Relaxed structures: Pbcn W2C(010) on Fm-3m ScB12(110)

3 cells of W2C(010) on 2 of ScB12(110), with [001] along [1-10]; the film is strained by +4.8% and +0.7% in the plane and −3.0% along its normal. The learned potential PET-MAD placed the film on the substrate, for up to three pairs of terminations. DFT then relaxed up to 6 Å on each side of the interface, with the rest of the substrate held and the rest of the film rigid, and the same atoms of each slab alone.

The interface (96 B, 24 C, 8 Sc and 48 W atoms), relaxed in r2SCAN+rVV10:
176
Lattice="5.2314 0 0 0 14.7966 0 0 0 34.56" pbc="T T F"
Sc 0.185 0.001 6.702
B 2.054 3.696 6.702
Sc 0.185 7.399 6.702
B 2.054 11.094 6.702
B 3.661 3.702 6.786
B 3.661 11.1 6.786
B 4.502 2.266 7.141
B 4.503 5.135 7.14
B 4.502 9.665 7.141
B 4.503 12.534 7.14
B 0.916 2.587 7.255
B 0.918 4.817 7.257
B 0.916 9.986 7.255
B 0.918 12.215 7.257
B 2.35 0.004 7.376
B 2.35 7.402 7.376
B 3.625 1.009 7.965
B 3.624 6.394 7.962
B 3.625 8.408 7.965
B 3.624 13.792 7.962
B 4.913 3.701 8.072
B 4.913 11.099 8.072
B 1.843 1.398 8.153
B 1.844 6.004 8.154
B 1.843 8.796 8.153
B 1.844 13.403 8.154
B 0.995 0.001 9.016
B 0.995 7.399 9.016
B 4.506 0.001 9.062
B 4.506 7.4 9.062
Sc 2.582 3.699 9.204
Sc 2.582 11.097 9.204
B 3.522 1.26 9.824
B 5.098 3.701 9.794
B 3.521 6.141 9.824
B 3.522 8.658 9.824
B 5.098 11.099 9.794
B 3.521 13.54 9.824
B 1.77 1.331 9.897
B 1.771 6.068 9.897
B 1.77 8.73 9.897
B 1.771 13.466 9.897
B 2.589 0.001 10.723
B 4.347 2.42 10.718
B 0.875 2.504 10.693
B 0.874 4.896 10.695
B 4.345 4.98 10.717
B 2.589 7.399 10.723
B 4.347 9.819 10.718
B 0.875 9.903 10.693
B 0.874 12.295 10.695
B 4.345 12.378 10.717
Sc 0.051 0.06 11.43
Sc 0.048 7.339 11.497
B 1.732 3.687 11.644
B 3.423 3.699 11.57
B 3.367 11.103 11.616
B 1.649 11.11 11.767
B 0.777 2.368 12.431
B 2.725 7.409 12.443
B 0.746 9.715 12.406
B 0.714 12.518 12.385
B 4.242 2.493 12.538
B 4.282 4.924 12.503
B 0.819 4.976 12.465
B 2.813 14.791 12.456
B 4.236 9.95 12.562
B 4.213 12.239 12.595
B 1.641 1.097 13.184
B 1.683 6.208 13.236
B 1.652 8.538 13.244
B 1.622 13.737 13.2
B 0.178 11.104 13.282
B 5.215 3.689 13.38
B 3.437 6.092 13.397
B 3.356 1.351 13.47
B 3.386 8.759 13.494
B 3.327 13.415 13.554
Sc 2.58 3.751 13.958
B 4.412 7.41 14.126
B 4.359 14.789 14.125
Sc 2.596 11.068 14.21
B 0.841 0.03 14.355
B 0.876 7.364 14.361
B 1.775 1.462 14.887
B 0.007 11.108 14.937
B 1.869 13.388 14.89
B 1.772 5.957 14.952
B 1.834 8.778 14.954
B 4.865 3.72 15.073
B 3.524 1.001 15.239
B 3.538 6.411 15.207
B 3.574 8.39 15.29
B 3.549 13.864 15.346
B 0.984 2.798 15.648
B 4.369 9.918 15.84
B 0.951 12.234 15.829
B 2.001 0.015 15.868
B 1.146 4.591 15.873
B 4.331 5.067 15.888
B 2.197 7.373 15.895
B 1.028 10.01 15.911
B 4.43 12.319 15.924
B 4.508 2.216 15.969
C 1.524 14.769 17.39
W 5.019 3.656 17.512
C 1.45 4.881 17.47
W 3.129 6.029 17.498
C 1.436 9.898 17.477
W 3.12 11.047 17.506
W 5.006 13.538 17.541
W 3.281 1.139 17.588
W 4.926 8.842 17.551
W 0.636 1.178 18.938
C 4.057 7.338 18.852
W 2.344 8.625 18.946
C 4.05 12.315 18.935
C 4.111 2.434 19
W 2.378 3.679 19
W 0.538 6.094 19.013
W 0.527 11.071 19.033
W 2.345 13.561 18.991
W 3.188 1.163 20.427
C 1.47 2.432 20.444
W 4.982 3.698 20.441
W 3.178 6.129 20.425
C 1.445 7.37 20.423
W 4.94 8.602 20.412
W 3.169 11.043 20.424
W 4.984 13.545 20.439
C 1.467 12.312 20.464
W 0.583 1.193 21.9
W 2.357 3.657 21.918
C 4.076 4.912 21.94
W 0.57 6.155 21.913
W 2.34 8.605 21.881
C 4.07 9.821 21.937
W 0.554 11.067 21.913
W 2.358 13.515 21.929
C 4.08 14.762 21.95
W 3.193 1.233 23.41
W 4.962 3.635 23.412
C 1.462 4.901 23.378
W 3.193 6.166 23.41
W 4.962 8.567 23.412
C 1.462 9.833 23.378
W 3.193 11.098 23.41
W 4.962 13.499 23.412
C 1.462 14.765 23.378
W 0.586 1.182 24.872
C 4.076 2.435 24.878
W 2.335 3.685 24.872
W 0.586 6.114 24.872
C 4.076 7.367 24.878
W 2.335 8.617 24.872
W 0.586 11.046 24.872
C 4.076 12.299 24.878
W 2.335 13.549 24.872
W 3.183 1.211 26.361
C 1.462 2.434 26.393
W 4.973 3.655 26.362
W 3.183 6.143 26.361
C 1.462 7.366 26.393
W 4.973 8.588 26.362
W 3.183 11.075 26.361
C 1.462 12.298 26.393
W 4.973 13.52 26.362
W 0.544 0.953 27.612
W 2.385 3.917 27.613
W 0.544 5.886 27.612
W 2.385 8.849 27.613
W 0.544 10.818 27.612
W 2.385 13.781 27.613
C 4.079 4.901 27.918
C 4.079 9.833 27.918
C 4.079 14.765 27.918

The strained slab of Pbcn W2C(010) alone (24 C and 48 W atoms), relaxed in r2SCAN+rVV10:
72
Lattice="5.2314 0 0 0 14.7966 0 0 0 24" pbc="T T F"
C 1.486 4.893 6.683
C 1.488 9.825 6.683
C 1.488 14.757 6.683
W 3.204 0.898 7.001
W 5.002 3.955 7.001
W 3.203 5.828 7.002
W 5.003 8.889 7.002
W 3.204 10.761 7.002
W 5.003 13.822 7.001
C 4.103 2.426 8.2
C 4.103 7.359 8.198
C 4.103 12.292 8.199
W 0.581 1.179 8.302
W 2.394 3.674 8.302
W 0.58 6.111 8.303
W 2.394 8.607 8.303
W 0.581 11.044 8.302
W 2.394 13.539 8.303
W 3.212 1.208 9.77
C 1.487 2.426 9.771
W 4.994 3.645 9.77
W 3.213 6.141 9.77
C 1.487 7.359 9.77
W 4.993 8.577 9.769
W 3.213 11.073 9.769
C 1.488 12.291 9.77
W 4.994 13.509 9.769
W 0.595 1.189 11.23
W 2.379 3.664 11.231
W 0.596 6.122 11.23
W 2.378 8.596 11.231
W 0.596 11.054 11.23
W 2.378 13.528 11.231
C 4.103 4.892 11.27
C 4.103 9.824 11.27
C 4.103 14.756 11.27
W 3.219 1.226 12.741
W 4.987 3.627 12.743
C 1.487 4.893 12.709
W 3.219 6.158 12.741
W 4.987 8.559 12.743
C 1.487 9.826 12.709
W 3.219 11.09 12.741
W 4.987 13.491 12.743
C 1.487 14.758 12.709
W 0.611 1.174 14.203
C 4.102 2.427 14.209
W 2.36 3.677 14.203
W 0.611 6.106 14.203
C 4.102 7.359 14.209
W 2.36 8.609 14.203
W 0.611 11.038 14.203
C 4.102 12.292 14.209
W 2.36 13.542 14.203
W 3.209 1.203 15.692
C 1.487 2.426 15.724
W 4.998 3.648 15.693
W 3.209 6.136 15.692
C 1.487 7.358 15.724
W 4.998 8.58 15.693
W 3.209 11.068 15.692
C 1.487 12.291 15.724
W 4.998 13.512 15.693
W 0.57 0.946 16.943
W 2.41 3.909 16.944
W 0.57 5.878 16.943
W 2.41 8.841 16.944
W 0.57 10.81 16.943
W 2.41 13.774 16.944
C 4.104 4.893 17.249
C 4.104 9.826 17.249
C 4.104 14.758 17.249

The interface (96 B, 24 C, 8 Sc and 48 W atoms), relaxed in r2SCAN+rVV10:
176
Lattice="5.2314 0 0 0 14.7966 0 0 0 34.56" pbc="T T F"
Sc 0.185 0.001 6.725
B 2.054 3.696 6.726
Sc 0.185 7.399 6.725
B 2.054 11.094 6.726
B 3.661 3.702 6.809
B 3.661 11.1 6.809
B 4.502 2.266 7.164
B 4.503 5.135 7.163
B 4.502 9.665 7.164
B 4.503 12.534 7.163
B 0.916 2.587 7.278
B 0.918 4.817 7.28
B 0.916 9.986 7.278
B 0.918 12.215 7.28
B 2.35 0.004 7.399
B 2.35 7.402 7.399
B 3.625 1.009 7.987
B 3.624 6.394 7.985
B 3.625 8.408 7.987
B 3.624 13.792 7.985
B 4.913 3.701 8.095
B 4.913 11.099 8.095
B 1.843 1.398 8.176
B 1.844 6.004 8.177
B 1.843 8.796 8.176
B 1.844 13.403 8.177
B 0.995 0.001 9.04
B 0.995 7.399 9.04
B 4.506 0.001 9.085
B 4.506 7.4 9.085
Sc 2.582 3.699 9.227
Sc 2.582 11.097 9.227
B 3.522 1.26 9.848
B 5.098 3.701 9.817
B 3.521 6.141 9.847
B 3.522 8.658 9.848
B 5.098 11.099 9.817
B 3.521 13.54 9.847
B 1.77 1.331 9.92
B 1.771 6.068 9.92
B 1.77 8.73 9.92
B 1.771 13.466 9.92
B 2.589 0.001 10.746
B 4.347 2.42 10.741
B 0.875 2.504 10.716
B 0.874 4.896 10.719
B 4.345 4.98 10.74
B 2.589 7.399 10.746
B 4.347 9.819 10.741
B 0.875 9.903 10.716
B 0.874 12.295 10.719
B 4.345 12.378 10.74
Sc 0.045 7.456 11.491
Sc 0.051 14.75 11.458
B 3.366 3.695 11.642
B 3.415 11.1 11.605
B 1.721 11.108 11.681
B 1.647 3.692 11.795
B 0.721 2.283 12.415
B 0.732 5.094 12.423
B 2.81 0.001 12.47
B 2.739 7.39 12.463
B 0.797 9.801 12.482
B 4.262 9.872 12.543
B 0.771 12.438 12.457
B 4.219 2.55 12.608
B 4.225 4.856 12.585
B 4.236 12.317 12.566
B 1.626 1.052 13.222
B 1.629 6.292 13.248
B 1.651 8.539 13.233
B 1.638 13.72 13.203
B 0.171 3.702 13.308
B 5.209 11.111 13.398
B 3.341 1.364 13.549
B 3.363 6.041 13.515
B 3.398 8.71 13.456
B 3.349 13.45 13.521
Sc 2.591 11.051 13.988
B 4.381 0.013 14.184
B 4.386 7.391 14.177
Sc 2.617 3.714 14.254
B 0.853 7.425 14.403
B 0.857 14.771 14.397
B 1.865 1.395 14.923
B 1.845 6.004 14.945
B 1.756 8.834 14.934
B 1.818 13.337 14.888
B 0 3.703 14.969
B 4.859 11.061 15.111
B 3.554 1.001 15.329
B 3.556 6.397 15.314
B 3.495 8.382 15.276
B 3.547 13.796 15.3
B 0.98 12.005 15.619
B 0.912 2.559 15.814
B 1.108 10.196 15.848
B 1.021 4.803 15.906
B 4.387 4.91 15.903
B 2.144 7.399 15.905
B 4.367 9.702 15.934
B 2.088 14.763 15.909
B 4.418 2.46 15.969
B 4.531 12.569 16.034
C 1.586 0.031 17.425
C 1.564 9.874 17.432
C 1.534 4.878 17.459
W 5.106 6.088 17.533
W 3.185 3.686 17.622
W 3.211 8.648 17.638
W 5.097 11.113 17.574
W 5.173 1.421 17.693
W 3.229 13.43 17.673
C 4.139 4.971 18.933
W 2.387 6.298 18.856
W 0.725 13.546 18.927
C 4.179 14.754 18.907
W 2.457 1.273 18.989
W 0.667 3.614 18.989
W 0.682 8.628 18.989
C 4.169 9.891 19.025
W 2.425 11.132 18.971
W 5.039 1.163 20.495
C 1.57 2.458 20.482
W 3.296 3.775 20.485
W 5.051 6.121 20.494
C 1.553 7.383 20.46
W 3.287 8.675 20.513
W 5.088 11.042 20.508
C 1.549 12.354 20.473
W 3.277 13.643 20.513
W 2.442 1.204 21.938
C 4.172 2.479 21.914
W 0.686 3.736 21.924
W 2.432 6.118 21.898
C 4.171 7.386 21.925
W 0.683 8.677 21.921
W 2.438 11.067 21.922
C 4.176 12.335 21.918
W 0.665 13.618 21.912
C 1.562 0.005 23.443
W 5.051 1.281 23.443
W 3.305 3.66 23.439
C 1.562 4.937 23.443
W 5.051 6.213 23.443
W 3.305 8.593 23.439
C 1.562 9.869 23.443
W 5.051 11.145 23.443
W 3.305 13.525 23.439
C 4.18 0.003 24.879
W 2.431 1.292 24.86
W 0.694 3.645 24.858
C 4.18 4.935 24.879
W 2.431 6.224 24.86
W 0.694 8.577 24.858
C 4.18 9.867 24.879
W 2.431 11.156 24.86
W 0.694 13.509 24.858
W 5.098 1.113 26.445
C 1.567 2.47 26.415
W 3.268 3.821 26.441
W 5.098 6.045 26.445
C 1.567 7.402 26.415
W 3.268 8.753 26.441
W 5.098 10.977 26.445
C 1.567 12.335 26.415
W 3.268 13.685 26.441
W 2.631 1.168 27.588
W 0.505 3.767 27.59
W 2.631 6.1 27.588
W 0.505 8.7 27.59
W 2.631 11.032 27.588
W 0.505 13.632 27.59
C 4.18 2.469 27.895
C 4.18 7.402 27.895
C 4.18 12.334 27.895

The strained slab of Pbcn W2C(010) alone (24 C and 48 W atoms), relaxed in r2SCAN+rVV10:
72
Lattice="5.2314 0 0 0 14.7966 0 0 0 24" pbc="T T F"
C 1.493 0.026 6.77
C 1.493 4.958 6.769
C 1.493 9.89 6.77
W 5.172 1.334 7.089
W 3.045 3.651 7.089
W 5.172 6.266 7.089
W 3.045 8.583 7.089
W 5.172 11.198 7.089
W 3.045 13.515 7.09
C 4.108 0.026 8.231
W 2.399 1.368 8.213
W 0.587 3.617 8.213
C 4.108 4.958 8.231
W 2.399 6.3 8.213
W 0.587 8.549 8.213
C 4.108 9.89 8.231
W 2.399 11.232 8.213
W 0.587 13.481 8.213
W 4.969 1.173 9.819
C 1.492 2.492 9.764
W 3.248 3.812 9.82
W 4.969 6.105 9.82
C 1.492 7.424 9.764
W 3.248 8.744 9.82
W 4.969 11.037 9.82
C 1.492 12.357 9.764
W 3.248 13.677 9.82
W 2.355 1.229 11.239
C 4.108 2.492 11.225
W 0.63 3.756 11.239
W 2.355 6.161 11.239
C 4.108 7.424 11.225
W 0.63 8.688 11.239
W 2.355 11.093 11.239
C 4.108 12.356 11.225
W 0.631 13.62 11.239
C 1.492 0.027 12.758
W 4.981 1.303 12.758
W 3.235 3.683 12.754
C 1.492 4.959 12.758
W 4.981 6.235 12.758
W 3.235 8.615 12.754
C 1.492 9.892 12.758
W 4.981 11.168 12.758
W 3.235 13.547 12.754
C 4.11 0.025 14.194
W 2.361 1.314 14.175
W 0.624 3.667 14.173
C 4.11 4.957 14.194
W 2.361 6.246 14.175
W 0.624 8.599 14.173
C 4.11 9.889 14.194
W 2.361 11.178 14.175
W 0.624 13.532 14.173
C 1.496 2.493 15.729
C 1.496 7.425 15.729
C 1.496 12.357 15.729
W 5.028 1.135 15.76
W 3.198 3.843 15.756
W 5.028 6.067 15.76
W 3.198 8.775 15.756
W 5.028 10.999 15.76
W 3.198 13.708 15.756
W 2.561 1.19 16.903
W 0.434 3.79 16.905
W 2.561 6.122 16.903
W 0.434 8.722 16.905
W 2.561 11.055 16.903
W 0.434 13.654 16.905
C 4.11 2.492 17.21
C 4.11 7.424 17.21
C 4.11 12.356 17.21

The interface (96 B, 24 C, 8 Sc and 48 W atoms), relaxed in r2SCAN+rVV10:
176
Lattice="5.2314 0 0 0 14.7966 0 0 0 34.56" pbc="T T F"
B 3.065 -0.001 6.759
B 0.634 2.181 6.807
B 4.293 2.859 6.772
B 4.288 4.542 6.764
B 0.617 5.236 6.793
B 3.065 7.397 6.759
B 0.634 9.579 6.807
B 4.293 10.257 6.772
B 4.288 11.94 6.764
B 0.617 12.634 6.793
B 1.661 6.455 7.149
B 1.661 13.854 7.149
B 1.664 0.948 7.152
B 1.664 8.346 7.152
B 3.457 1.476 7.399
B 3.448 5.918 7.408
B 3.457 8.875 7.399
B 3.448 13.316 7.408
B 0.402 3.705 7.46
B 0.402 11.104 7.46
B 4.25 7.396 8.134
B 4.25 14.794 8.134
B 0.724 0.001 8.261
B 0.724 7.399 8.261
Sc 2.587 3.695 8.484
Sc 2.587 11.094 8.484
B 1.707 1.2 9.141
B 1.712 6.196 9.135
B 1.707 8.598 9.141
B 1.712 13.594 9.135
B 3.465 1.329 9.162
B 0.18 3.701 9.191
B 3.467 6.071 9.167
B 3.465 8.727 9.162
B 0.18 11.099 9.191
B 3.467 13.469 9.167
B 2.7 0 10.012
B 0.889 2.378 10.041
B 4.352 2.498 9.998
B 4.353 4.901 10
B 0.89 5.022 10.04
B 2.7 7.398 10.012
B 0.889 9.776 10.041
B 4.352 9.896 9.998
B 4.353 12.3 10
B 0.89 12.42 10.04
Sc 0 0 10.893
B 1.772 3.699 10.893
B 3.459 3.699 10.893
Sc 0 7.398 10.893
B 1.772 11.097 10.893
B 3.459 11.097 10.893
B 0.909 2.408 11.732
B 4.374 2.481 11.738
B 2.709 7.384 11.73
B 2.691 14.777 11.701
B 4.363 4.914 11.78
B 0.907 5.005 11.75
B 0.876 9.811 11.843
B 4.362 12.304 11.85
B 4.327 9.902 11.893
B 0.916 12.345 11.86
B 1.757 1.238 12.503
B 3.515 1.312 12.528
B 0.117 3.686 12.578
B 3.513 6.077 12.65
B 1.738 6.166 12.591
B 1.697 8.529 12.609
B 3.48 8.657 12.747
B 3.525 13.533 12.679
B 1.762 13.567 12.676
B 0.055 11.121 12.841
B 0.876 0.084 13.444
B 4.401 0.093 13.403
Sc 2.648 3.698 13.386
Sc 2.602 11.037 13.437
B 0.847 7.291 13.569
B 4.374 7.314 13.57
B 0.137 3.678 14.213
B 1.82 1.414 14.264
B 3.541 1.401 14.282
B 1.775 5.997 14.406
B 3.52 5.962 14.448
B 1.749 8.555 14.384
B 1.722 13.723 14.495
B 3.512 13.746 14.483
B 3.503 8.542 14.569
B 0.063 11.169 14.658
B 1.1 2.632 15.243
B 4.402 2.665 15.157
B 2.615 0.257 15.274
B 4.441 4.629 15.3
B 1.021 4.699 15.269
B 0.868 9.677 15.299
B 2.571 7.249 15.357
B 4.404 9.72 15.529
B 4.372 12.644 15.459
Sc 5.22 0.386 15.603
B 0.874 12.689 15.649
Sc 5.164 7.162 15.842
B 1.672 11.082 15.761
B 3.435 11.198 15.805
B 2.031 3.674 16.461
B 3.761 3.407 16.604
W 2.364 1.563 17.247
C 4 10.471 17.178
C 4.026 0.389 17.5
W 0.298 4.625 17.478
C 3.986 5.934 17.511
W 2.38 7.086 17.64
W 0.51 9.417 17.594
W 2.372 11.893 17.623
W 0.428 13.972 17.858
W 2.95 4.287 18.538
W 4.811 1.954 18.769
C 1.359 0.751 18.888
C 1.409 5.739 18.91
W 4.972 7.074 18.93
W 3.169 9.33 18.886
C 1.433 10.619 18.953
W 4.855 11.772 18.986
W 3.082 14.195 19.039
C 3.95 3.233 20.258
W 2.267 1.936 20.39
W 0.474 4.472 20.417
W 2.294 6.83 20.523
C 4.004 8.152 20.451
W 0.537 9.414 20.474
W 2.298 11.733 20.522
C 4.018 13.026 20.496
W 0.488 14.375 20.53
W 4.848 1.926 21.806
C 1.384 3.198 21.841
W 3.133 4.476 21.811
W 4.907 6.837 21.875
C 1.403 8.134 21.887
W 3.141 9.416 21.879
W 4.907 11.763 21.892
C 1.399 13.047 21.888
W 3.105 14.347 21.904
C 4.012 0.734 23.399
W 2.27 2.01 23.399
W 0.523 4.389 23.396
C 4.012 5.666 23.399
W 2.27 6.942 23.399
W 0.523 9.321 23.396
C 4.012 10.598 23.399
W 2.27 11.874 23.399
W 0.523 14.254 23.396
C 1.399 0.731 24.835
W 4.881 2.02 24.816
W 3.144 4.374 24.815
C 1.399 5.664 24.835
W 4.881 6.953 24.816
W 3.144 9.306 24.815
C 1.399 10.596 24.835
W 4.881 11.885 24.816
W 3.144 14.238 24.815
W 2.317 1.841 26.401
C 4.017 3.199 26.371
W 0.487 4.55 26.397
W 2.317 6.774 26.401
C 4.017 8.131 26.371
W 0.487 9.482 26.397
W 2.317 11.706 26.401
C 4.017 13.063 26.371
W 0.487 14.414 26.397
W 5.081 1.896 27.545
W 2.955 4.496 27.547
W 5.081 6.829 27.545
W 2.955 9.428 27.547
W 5.081 11.761 27.545
W 2.955 14.361 27.547
C 1.399 3.198 27.852
C 1.399 8.13 27.852
C 1.399 13.062 27.852
